Relaxed surfaces of CsScBe2Al6V2O18 (R-3m)

Miller indices refer to the conventional cell with roughly a = 5.6 Å, c = 38.1 Å. A slab's termination, or an adsorbate's site, needn't be the most stable one. Unless it was free, the lattice is the bulk crystal's, which may come from another functional.

A (0001) slab (12 Al, 4 Be, 2 Cs, 36 O, 2 Sc and 4 V atoms), relaxed in r2SCAN:
60
Lattice="5.5438 0 0 0 9.6021 0 0 0 29.6812" pbc="T T F"
Cs 0 0.009 8.495
O 0 3.064 8.904
O 2.772 8.134 8.913
V 0 3.196 10.509
V 2.772 8.009 10.533
O 0 1.575 11.199
O 1.399 4.007 11.181
O 4.145 4.007 11.181
O 2.772 6.391 11.175
O 1.364 8.814 11.191
O 4.179 8.814 11.191
O 2.772 1.589 11.461
O 0 6.412 11.462
Al 1.383 0.808 12.322
Al 4.161 0.808 12.322
Al 2.772 3.208 12.275
Al 1.386 5.592 12.284
Al 4.158 5.592 12.284
Al 0 7.997 12.331
O 2.772 4.803 13.148
O 0 9.601 13.174
O 1.38 2.404 13.454
O 4.164 2.404 13.454
O 0 4.795 13.451
O 1.394 7.207 13.458
O 4.15 7.207 13.458
O 2.772 9.593 13.46
Be 0 3.205 13.653
Be 2.772 7.999 13.671
Sc 2.772 1.6 14.841
Sc 0 6.401 14.841
Be 2.772 4.804 16.01
Be 0 9.598 16.028
O 1.38 0.797 16.227
O 4.164 0.797 16.227
O 2.772 3.21 16.222
O 1.394 5.596 16.223
O 4.15 5.596 16.223
O 0 8.008 16.23
O 0 3.202 16.507
O 2.772 8 16.533
Al 1.383 2.392 17.359
Al 4.161 2.392 17.359
Al 0 4.805 17.351
Al 1.386 7.211 17.397
Al 4.158 7.211 17.397
Al 2.772 9.595 17.407
O 2.772 1.611 18.221
O 0 6.391 18.22
O 0 1.626 18.482
O 1.364 3.989 18.49
O 4.179 3.989 18.49
O 2.772 6.412 18.507
O 1.399 8.796 18.5
O 4.145 8.796 18.5
V 2.772 4.793 19.148
V 0 0.005 19.173
O 0 0.137 20.777
O 2.772 4.669 20.768
Cs 0 3.192 21.186
